Relaxed surfaces of NbVO5 (Pnma)

Miller indices refer to the conventional cell with roughly a = 11.9 Å, b = 5.6 Å, c = 7.0 Å. A slab's termination, or an adsorbate's site, needn't be the most stable one. Unless it was free, the lattice is the bulk crystal's, which may come from another functional.

A (100) slab with OH added as an adsorbate (HNb4O21V4, net moment 1 μB), relaxed in r2SCAN with the first 8 atoms held:
30
Lattice="5.5573 0 0 0 6.9835 0 0 0 27.7632" pbc="T T F"
O 1.379 3.42 6.299
V 1.373 3.846 7.811
O 2.812 4.795 8.173
O 5.477 4.784 8.163
O 1.372 2.399 8.839
Nb 4.155 5.662 9.24
O 2.812 0.07 9.532
O 5.497 0.065 9.535
Nb 1.383 1.073 10.206
O 4.182 4.7 10.804
O 5.492 2.238 11.244
O 2.734 2.33 11.24
V 4.141 3.116 11.671
O 1.434 0.021 11.958
O 4.137 3.477 13.325
V 1.445 6.669 13.625
O 0.074 5.754 14.054
O 2.84 5.856 14.051
O 1.407 1.204 14.526
Nb 4.27 4.588 15.01
O 5.533 3.405 15.66
O 2.702 3.661 15.712
Nb 1.522 2.27 16.099
O 4.285 5.759 16.516
O 2.929 1.188 16.868
O 0.205 1.163 17.198
V 4.278 0.257 17.468
O 1.14 2.905 18.136
H 1.582 2.328 18.781
O 4.07 6.946 19.01

A (100) slab with OH added as an adsorbate (HNb4O21V4, net moment 1 μB), relaxed in r2SCAN with the first 8 atoms held:
30
Lattice="5.5573 0 0 0 6.9835 0 0 0 27.7632" pbc="T T F"
O 1.379 3.42 6.299
V 1.373 3.846 7.811
O 2.812 4.795 8.173
O 5.477 4.784 8.163
O 1.372 2.399 8.839
Nb 4.155 5.662 9.24
O 2.812 0.07 9.532
O 5.497 0.065 9.535
Nb 1.376 1.073 10.205
O 4.152 4.692 10.798
O 2.767 2.275 11.256
O 5.53 2.271 11.251
V 4.151 3.111 11.672
O 1.38 6.972 11.947
O 4.152 3.509 13.315
V 1.475 6.678 13.616
O 2.941 5.968 13.998
O 0.175 5.693 14.13
O 1.356 1.246 14.445
Nb 4.263 4.618 15.013
O 2.602 3.751 15.56
O 5.439 3.36 15.718
Nb 1.513 2.314 16.019
O 4.249 5.742 16.549
O 3.097 1.332 16.621
O 0.373 0.961 17.085
V 4.296 0.327 17.36
O 1.207 2.723 18.07
H 1.721 2.147 18.658
O 3.978 0.214 18.907

A (100) slab with O added as an adsorbate (Nb4O21V4, net moment 2 μB), relaxed in r2SCAN with the first 8 atoms held:
29
Lattice="5.5573 0 0 0 6.9835 0 0 0 27.7632" pbc="T T F"
O 1.379 3.42 6.299
V 1.373 3.846 7.811
O 2.812 4.795 8.173
O 5.477 4.784 8.163
O 1.372 2.399 8.839
Nb 4.155 5.662 9.24
O 2.812 0.07 9.532
O 5.497 0.065 9.535
Nb 1.377 1.074 10.202
O 4.148 4.701 10.806
O 5.524 2.281 11.231
O 2.766 2.28 11.253
V 4.15 3.113 11.672
O 1.36 0.015 11.951
O 4.173 3.464 13.328
V 1.442 6.645 13.609
O 2.877 5.865 13.955
O 0.116 5.69 14.081
O 1.391 1.173 14.533
Nb 4.225 4.597 15.013
O 2.641 3.581 15.508
O 5.472 3.431 15.769
Nb 1.371 2.164 16.155
O 4.147 5.811 16.464
O 2.839 1.312 17.065
O 0.137 1.142 17.191
V 4.187 0.273 17.495
O 1.832 3.767 17.494
O 4.095 6.846 19.008

A (100) slab with O2H added as an adsorbate (HNb4O22V4, net moment 1 μB), relaxed in r2SCAN with the first 8 atoms held:
31
Lattice="5.5573 0 0 0 6.9835 0 0 0 27.7632" pbc="T T F"
O 1.379 3.42 6.299
V 1.373 3.846 7.811
O 2.812 4.795 8.173
O 5.477 4.784 8.163
O 1.372 2.399 8.839
Nb 4.155 5.662 9.24
O 2.812 0.07 9.532
O 5.497 0.065 9.535
Nb 1.384 1.074 10.207
O 4.17 4.719 10.817
O 2.724 2.345 11.236
O 5.474 2.256 11.188
V 4.139 3.122 11.655
O 1.385 0.092 11.989
O 4.198 3.423 13.324
V 1.406 6.622 13.634
O 0.073 5.679 14
O 2.804 5.771 13.958
O 1.36 1.112 14.692
Nb 4.173 4.506 15.003
O 2.681 3.547 15.622
O 5.496 3.422 15.769
Nb 1.399 2.184 16.214
O 4.163 5.903 16.333
O 2.835 1.245 17.101
O 0.118 1.232 17.36
V 4.221 0.246 17.477
O 1.674 3.844 17.993
O 2.9 3.946 18.469
H 2.996 4.883 18.8
O 4 6.556 18.915

A (100) slab with O2H added as an adsorbate (HNb4O22V4, net moment 1 μB), relaxed in r2SCAN with the first 8 atoms held:
31
Lattice="5.5573 0 0 0 6.9835 0 0 0 27.7632" pbc="T T F"
O 1.379 3.42 6.299
V 1.373 3.846 7.811
O 2.812 4.795 8.173
O 5.477 4.784 8.163
O 1.372 2.399 8.839
Nb 4.155 5.662 9.24
O 2.812 0.07 9.532
O 5.497 0.065 9.535
Nb 1.377 1.072 10.204
O 4.143 4.724 10.819
O 2.768 2.3 11.229
O 5.52 2.306 11.19
V 4.152 3.124 11.653
O 1.341 0.097 11.989
O 4.193 3.425 13.324
V 1.38 6.623 13.633
O 2.798 5.799 13.943
O 0.066 5.66 14.001
O 1.296 1.111 14.698
Nb 4.135 4.507 15
O 2.645 3.532 15.57
O 5.468 3.465 15.817
Nb 1.348 2.19 16.212
O 4.132 5.924 16.314
O 2.792 1.309 17.144
O 0.08 1.197 17.331
V 4.152 0.259 17.465
O 1.642 3.87 17.972
O 2.872 3.952 18.442
H 2.985 4.884 18.778
O 3.942 6.55 18.896
